Relaxed surfaces of Ho3SbO7 (Cmcm)

Miller indices refer to the conventional cell with roughly a = 7.4 Å, b = 10.4 Å, c = 7.4 Å. A slab's termination, or an adsorbate's site, needn't be the most stable one. Unless it was free, the lattice is the bulk crystal's, which may come from another functional.

A (011) slab (24 Ho, 56 O and 8 Sb atoms), relaxed in r2SCAN:
88
Lattice="7.3789 0 0 0 12.7971 0 0 0 26.583" pbc="T T F"
O 0 2.404 7.671
O 1.587 5.182 7.918
O 5.792 5.182 7.918
O 2.212 11.825 8.138
O 5.167 11.825 8.138
O 0 8.443 8.232
O 3.689 2.16 8.282
Sb 0 4.168 8.595
Ho 1.735 1.259 8.673
Ho 5.644 1.259 8.673
Ho 0 10.625 8.827
Sb 3.689 10.753 8.781
Ho 3.689 4.254 8.913
Ho 1.661 7.238 8.935
Ho 5.718 7.238 8.935
O 2.284 9.448 9.252
O 5.095 9.448 9.252
O 0 0.06 9.451
O 3.689 6.523 9.523
O 1.416 3.305 9.736
O 5.963 3.305 9.736
O 0 5.878 9.855
O 3.689 11.134 10.707
O 2.209 0.91 10.858
O 5.17 0.91 10.858
O 0 10.581 11.007
O 3.689 4.183 11.116
O 1.448 7.586 11.198
O 5.931 7.586 11.198
Ho 0 0.024 11.723
Ho 1.976 9.723 11.685
Ho 5.403 9.723 11.685
Sb 3.689 0.013 11.799
Sb 0 6.36 11.771
Ho 3.689 6.423 11.797
Ho 1.943 3.067 11.859
Ho 5.436 3.067 11.859
O 1.47 5.211 12.36
O 5.909 5.211 12.36
O 0 2.162 12.504
O 3.689 8.644 12.456
O 2.244 11.854 12.733
O 5.135 11.854 12.733
O 3.689 1.676 12.876
O 0 6.873 13.707
O 1.445 9.492 13.85
O 5.934 9.492 13.85
O 3.689 6.387 14.079
O 0 12.702 14.127
O 2.22 3.338 14.223
O 5.159 3.338 14.223
Ho 1.746 5.481 14.724
Ho 5.633 5.481 14.724
Ho 0 2.126 14.786
Sb 3.689 2.189 14.812
Sb 0 8.536 14.784
Ho 3.689 8.525 14.86
Ho 1.714 11.623 14.898
Ho 5.665 11.623 14.898
O 2.241 0.963 15.385
O 5.138 0.963 15.385
O 0 4.365 15.467
O 3.689 10.765 15.576
O 1.481 7.639 15.725
O 5.898 7.639 15.725
O 0 10.211 15.876
O 3.689 2.671 16.728
O 2.274 5.244 16.847
O 5.105 5.244 16.847
O 0 2.026 17.06
O 3.689 8.489 17.132
O 1.405 11.898 17.331
O 5.974 11.898 17.331
Ho 2.028 1.311 17.648
Ho 5.351 1.311 17.648
Ho 0 4.295 17.67
Sb 0 10.593 17.802
Ho 3.689 10.721 17.756
Ho 1.954 7.289 17.91
Ho 5.425 7.289 17.91
Sb 3.689 4.381 17.988
O 0 6.389 18.301
O 3.689 0.105 18.351
O 1.477 9.521 18.445
O 5.902 9.521 18.445
O 2.102 3.367 18.665
O 5.277 3.367 18.665
O 3.689 6.145 18.912

A (110) slab (12 Ho, 28 O and 4 Sb atoms), relaxed in r2SCAN with the first 19 atoms held:
44
Lattice="6.3871 0 0 0 7.4186 0 0 0 27.3867" pbc="T T F"
Sb 4.256 0 11.754
Ho 0.857 1.855 11.752
Sb 4.256 3.709 11.754
Ho 1.268 5.564 11.755
O 6.159 3.935 12.19
O 3.66 5.564 12.175
O 6.159 7.192 12.19
O 4.035 0.226 13.693
O 4.035 3.483 13.693
O 1.167 5.564 13.939
O 1.108 1.855 13.981
Ho 3.26 5.564 14.571
Ho 0 0 14.765
Ho 0 3.709 14.765
Ho 3.127 1.855 14.96
O 5.28 5.564 15.549
O 5.22 1.855 15.591
O 2.352 3.935 15.837
O 2.352 7.192 15.837
O 6.334 0.034 7.823
O 3.16 5.59 7.944
O 3.197 1.813 8.159
Ho 5.277 5.686 8.518
Ho 1.984 7.388 8.679
Ho 5.214 1.582 8.889
Ho 2.369 3.706 8.978
O 0.812 2.112 9.549
O 0.906 5.423 9.571
O 4.501 3.932 9.789
O 4.537 7.131 9.862
O 2.35 0.231 11.26
O 4.827 1.84 11.328
O 2.375 3.472 11.332
O 0.102 3.719 16.995
O 2.83 1.805 17.288
O 0.245 0.228 17.447
Ho 5.494 5.562 17.72
Sb 2.176 7.377 17.719
Ho 5.319 2.053 17.789
Sb 2.032 3.638 17.797
O 3.954 3.966 18.229
O 1.482 5.57 18.27
O 3.977 7.137 18.334
O 0.996 2.617 19.05
